Relaxed surfaces of RhO2 (Pa-3)

Miller indices refer to the conventional cell with roughly a = 4.8 Å. A slab's termination, or an adsorbate's site, needn't be the most stable one. Unless it was free, the lattice is the bulk crystal's, which may come from another functional.

A (111) slab (24 O and 12 Rh atoms), relaxed in RPBE:
36
Lattice="6.954 0 0 3.477 6.0223 0 0 0 22.0223" pbc="T T F"
O 4.435 0.564 7.214
O 1.748 1.9 7.214
O 4.248 3.559 7.214
O 0 0 7.881
Rh 3.477 2.007 8.143
O 6.954 4.015 8.069
Rh 7.062 1.987 8.219
Rh 5.143 4.935 8.219
Rh 8.656 5.123 8.219
O 2.729 0.365 9.175
O 5.273 2.181 9.175
O 2.428 3.476 9.175
O 7.732 1.565 10.009
O 4.444 4.566 10.009
O 8.687 5.913 10.009
O 6.954 4.015 10.827
Rh 0 0 11.011
Rh 3.477 0 11.011
Rh 1.738 3.011 11.011
Rh 5.215 3.011 11.011
O 3.477 2.007 11.195
O 1.744 0.109 12.013
O 5.987 1.456 12.013
O 2.699 4.457 12.013
O 8.003 2.546 12.847
O 5.158 3.841 12.847
O 7.702 5.657 12.847
Rh 1.775 0.899 13.803
Rh 5.288 1.087 13.803
Rh 3.369 4.036 13.803
Rh 6.954 4.015 13.879
O 3.477 2.007 13.954
O 0 0 14.142
O 6.183 2.463 14.809
O 8.683 4.123 14.809
O 5.996 5.459 14.809

A (111) slab with OH added as an adsorbate (1 H, 25 O and 12 Rh atoms), relaxed in RPBE with the first 20 atoms held:
38
Lattice="6.954 0 0 3.477 6.0223 0 0 0 22.0223" pbc="T T F"
O 4.435 0.564 5.964
O 1.748 1.9 5.964
O 4.248 3.559 5.964
O 0 0 6.631
O 6.954 4.015 6.819
Rh 3.477 2.007 6.893
Rh 7.062 1.987 6.97
Rh 5.143 4.935 6.97
Rh 8.656 5.123 6.97
O 2.729 0.365 7.925
O 5.273 2.181 7.925
O 2.428 3.476 7.925
O 7.732 1.565 8.759
O 4.444 4.566 8.759
O 8.687 5.913 8.759
O 6.954 4.015 9.577
Rh 0 0 9.761
Rh 3.477 0 9.761
Rh 1.738 3.011 9.761
Rh 5.215 3.011 9.761
O 3.479 2.004 9.936
O 1.745 0.101 10.764
O 5.996 1.46 10.76
O 2.74 4.419 10.778
O 8.006 2.548 11.584
O 5.181 3.844 11.612
O 7.727 5.649 11.571
Rh 1.798 0.915 12.538
Rh 5.298 1.089 12.546
O 3.485 1.97 12.628
Rh 6.975 4.012 12.604
Rh 3.414 4.039 12.659
O 0.028 0.018 12.883
O 6.226 2.463 13.535
O 8.636 4.195 13.552
O 6.063 5.487 13.557
O 4.158 3.742 14.425
H 4.74 4.515 14.61

A (111) slab with O2H added as an adsorbate (1 H, 26 O and 12 Rh atoms), relaxed in RPBE with the first 20 atoms held:
39
Lattice="6.954 0 0 3.477 6.0223 0 0 0 22.0223" pbc="T T F"
O 4.435 0.564 5.964
O 1.748 1.9 5.964
O 4.248 3.559 5.964
O 0 0 6.631
O 6.954 4.015 6.819
Rh 3.477 2.007 6.893
Rh 7.062 1.987 6.97
Rh 5.143 4.935 6.97
Rh 8.656 5.123 6.97
O 2.729 0.365 7.925
O 5.273 2.181 7.925
O 2.428 3.476 7.925
O 7.732 1.565 8.759
O 4.444 4.566 8.759
O 8.687 5.913 8.759
O 6.954 4.015 9.577
Rh 0 0 9.761
Rh 3.477 0 9.761
Rh 1.738 3.011 9.761
Rh 5.215 3.011 9.761
O 3.478 2.012 9.94
O 1.746 0.202 10.762
O 5.996 1.464 10.773
O 2.685 4.474 10.778
O 5.167 3.911 11.532
O 7.99 2.605 11.644
O 7.68 5.651 11.607
Rh 5.273 1.077 12.548
Rh 3.464 4.048 12.531
Rh 6.866 4.029 12.593
Rh 1.763 0.955 12.687
O 3.523 2.052 12.655
O 6.948 0.001 12.873
O 6.113 2.496 13.544
O 5.948 5.387 13.585
O 8.636 4.28 13.658
H 8.617 3.696 14.437
O 1.617 1.586 14.551
O 2.647 1.445 15.285
